Relaxed structures: P63/m Si3N4(0001) on P63mc ZnS(0001)A [4H polytype]

1 cell of Si3N4(0001) on 4 of ZnS(0001)A, with [2-1-10] along [11-20]; the film is strained by −0.1% and −0.1% in the plane and +0.2% along its normal. The learned potential PET-MAD placed the film on the substrate, for up to three pairs of terminations. DFT then relaxed up to 6 Å on each side of the interface, with the rest of the substrate held and the rest of the film rigid, and the same atoms of each slab alone.

The strained slab of P63/m Si3N4(0001) alone (52 N and 39 Si atoms), relaxed in r2SCAN+rVV10:
91
Lattice="7.5918 0 0 -3.7959 6.5747 0 0 0 32" pbc="T T F"
N -0.637 6.55 7.027
N 4.583 2.419 7.242
N 0.768 4.095 7.242
N -3.465 6.561 7.241
Si 1.691 0.788 7.492
Si 4.598 0.84 7.493
Si -0.607 4.872 7.494
Si 4.552 3.342 8.646
Si 1.583 3.66 8.646
Si 3.343 6.072 8.645
N 5.512 0.146 8.742
N 1.834 1.927 8.741
N -1.665 4.426 8.743
N 3.159 4.358 8.693
N 0.334 0.014 10.167
Si 4.748 0.681 10.216
Si 1.754 0.997 10.215
N 4.606 2.402 10.169
N 0.743 4.084 10.168
Si -0.819 4.821 10.217
N -0.636 6.55 10.166
N 5.574 0.192 11.646
N 1.765 1.957 11.645
Si 4.541 3.322 11.631
Si 1.573 3.681 11.629
N -1.654 4.349 11.648
N 3.16 4.358 11.639
Si 3.367 6.071 11.629
Si 4.75 0.651 13.093
Si 1.781 1.014 13.091
N 4.573 2.372 13.094
N 0.736 4.128 13.092
Si -0.845 4.833 13.094
N -0.636 6.549 13.092
N -3.418 6.573 13.091
N 5.584 0.202 14.547
N 1.751 1.96 14.545
Si 4.542 3.319 14.548
Si 1.571 3.682 14.546
N -1.648 4.334 14.548
N 3.161 4.357 14.546
Si 3.37 6.072 14.545
Si 4.75 0.651 16
Si 1.781 1.014 15.998
N 4.573 2.372 16.002
N 0.736 4.128 16
Si -0.845 4.833 16.002
N -0.636 6.549 16
N -3.418 6.573 15.999
N 5.584 0.202 17.455
N 1.751 1.96 17.453
Si 4.542 3.319 17.456
Si 1.571 3.682 17.454
N -1.648 4.334 17.456
N 3.161 4.357 17.454
Si 3.37 6.072 17.453
Si 4.75 0.651 18.908
Si 1.781 1.014 18.906
N 4.573 2.372 18.91
N 0.736 4.128 18.908
Si -0.845 4.833 18.91
N -0.636 6.549 18.908
N -3.418 6.573 18.907
N 1.767 1.958 20.349
N 5.571 0.189 20.351
Si 4.54 3.324 20.367
Si 1.575 3.681 20.365
N -1.656 4.351 20.351
N 3.161 4.359 20.361
Si 3.364 6.071 20.363
N 0.329 0.019 21.826
Si 4.749 0.683 21.775
Si 1.75 0.999 21.774
N 4.613 2.404 21.829
N 0.742 4.079 21.828
Si -0.819 4.817 21.777
N -0.638 6.549 21.832
N 1.847 1.93 23.248
N 5.504 0.133 23.25
Si 1.589 3.663 23.348
N -1.674 4.439 23.251
N 3.162 4.359 23.292
Si 3.341 6.07 23.348
Si 4.551 3.343 23.35
Si 1.683 0.776 24.479
Si 4.593 0.853 24.486
Si -0.594 4.874 24.483
N 0.775 4.097 24.749
N 4.587 2.427 24.755
N -3.474 6.561 24.751
N -0.637 6.552 24.949

The interface (52 N, 32 S, 39 Si and 32 Zn atoms), relaxed in r2SCAN+rVV10:
155
Lattice="7.5918 0 0 -3.7959 6.5747 0 0 0 56" pbc="T T F"
S 3.794 2.159 6.649
S -1.864 5.505 6.652
S 1.863 5.505 6.651
Zn 3.795 0.009 7.528
Zn 2.279 3.515 7.584
Zn 5.309 3.516 7.582
Zn 3.794 6.139 7.583
S -0.002 0.02 9.848
S -1.886 3.282 9.847
S 1.881 3.282 9.847
S 3.795 0.003 9.874
Zn 1.915 1.089 10.632
Zn 5.675 1.089 10.632
Zn -0.002 4.406 10.631
Zn 3.793 4.387 10.644
S 1.898 1.096 12.964
S 5.694 1.096 12.964
S 0 4.383 12.964
S 3.796 4.383 12.964
Zn 0 0 13.744
Zn 3.796 0 13.744
Zn -1.898 3.287 13.744
Zn 1.898 3.287 13.744
S 0 0 16.067
S 3.796 0 16.067
S -1.898 3.287 16.067
S 1.898 3.287 16.067
Zn 0 2.192 16.846
Zn 3.796 2.192 16.846
Zn -1.898 5.479 16.846
Zn 1.898 5.479 16.846
S 0 2.192 19.177
S 3.796 2.192 19.177
S -1.898 5.479 19.177
S 1.898 5.479 19.177
Zn 0 0 19.956
Zn 3.796 0 19.956
Zn -1.898 3.287 19.956
Zn 1.898 3.287 19.956
S 0 0 22.279
S 3.796 0 22.279
S -1.898 3.287 22.279
S 1.898 3.287 22.279
Zn 1.898 1.096 23.058
Zn 5.694 1.096 23.058
Zn 0 4.383 23.058
Zn 3.796 4.383 23.058
S 3.787 4.368 25.327
S 1.916 1.069 25.442
S 5.66 1.093 25.376
S 0.078 4.426 25.402
Zn -1.86 3.332 26.017
Zn 3.756 6.545 26.071
Zn 1.952 3.275 26.215
Zn 3.819 0.009 26.345
S 5.581 3.241 28.263
S 3.632 6.408 28.392
Zn -0.017 2.2 28.632
S 1.965 3.221 28.564
S -0.031 6.558 28.773
Zn -1.995 5.387 28.896
Zn 1.749 5.272 29.651
Zn 3.498 2.092 30.025
S 6.71 1.521 30.624
N -2.627 5.248 31.424
Si 4.689 3.405 31.606
N 2.187 5.279 31.641
N 2.649 1.054 31.72
N -1.262 2.726 31.803
Si 3.515 6.308 31.76
Si -1.216 6.027 31.969
Si 2.629 2.011 33.134
N 1.226 3.026 33.099
Si 1.419 4.74 33.064
N -0.144 0.618 33.237
Si -0.34 2.35 33.212
N 3.981 3.085 33.19
N -0.23 5.356 33.176
N 2.663 1.052 34.62
N -1.195 2.798 34.648
Si 4.814 3.504 34.625
N -2.577 5.226 34.607
N 2.191 5.243 34.585
Si -0.989 5.902 34.662
Si 3.609 6.234 34.653
N -0.191 0.617 36.093
Si 2.613 1.986 36.079
Si -0.366 2.342 36.093
N 1.224 3.015 36.07
N 4.003 3.018 36.085
Si 1.432 4.731 36.064
N -0.154 5.431 36.091
N 2.633 1.034 37.539
N -1.204 2.79 37.537
Si 4.807 3.495 37.539
N -2.576 5.211 37.538
N 2.233 5.235 37.536
Si -0.986 5.888 37.538
Si 3.636 6.251 37.536
N -0.189 0.622 38.99
Si 2.602 1.981 38.993
Si -0.37 2.344 38.991
N 1.221 3.019 38.992
N 4.003 2.996 38.993
Si 1.429 4.734 38.99
N -0.152 5.439 38.992
N 2.633 1.034 40.447
N -1.204 2.79 40.445
Si 4.807 3.495 40.447
N -2.576 5.211 40.445
N 2.233 5.235 40.444
Si -0.986 5.888 40.446
Si 3.636 6.251 40.443
N -0.189 0.622 41.898
Si 2.602 1.981 41.901
Si -0.37 2.344 41.899
N 1.221 3.019 41.899
N 4.003 2.996 41.901
Si 1.429 4.734 41.898
N -0.152 5.439 41.9
N 2.633 1.034 43.355
N -1.204 2.79 43.353
Si 4.807 3.495 43.355
N -2.576 5.211 43.353
N 2.233 5.235 43.352
Si -0.986 5.888 43.353
Si 3.636 6.251 43.351
N -0.174 0.62 44.794
Si 2.6 1.986 44.812
Si -0.365 2.343 44.81
N 1.221 3.02 44.806
N 3.995 3.013 44.796
Si 1.424 4.733 44.809
N -0.165 5.426 44.796
Si 4.832 3.479 46.222
Si -0.988 5.92 46.221
Si 3.606 6.236 46.219
N 2.672 1.066 46.275
N -1.199 2.741 46.273
N -2.579 5.211 46.278
N 2.184 5.255 46.272
N -0.093 0.592 47.693
N 1.221 3.021 47.737
N 3.977 3.101 47.697
N -0.233 5.37 47.695
Si 2.61 2.005 47.795
Si -0.352 2.325 47.793
Si 1.4 4.732 47.793
Si 5.058 3.536 48.928
Si 3.539 6.013 48.924
Si -1.143 6.09 48.931
N 2.646 1.089 49.2
N -1.165 2.759 49.194
N 2.178 5.223 49.196
N -2.578 5.214 49.394
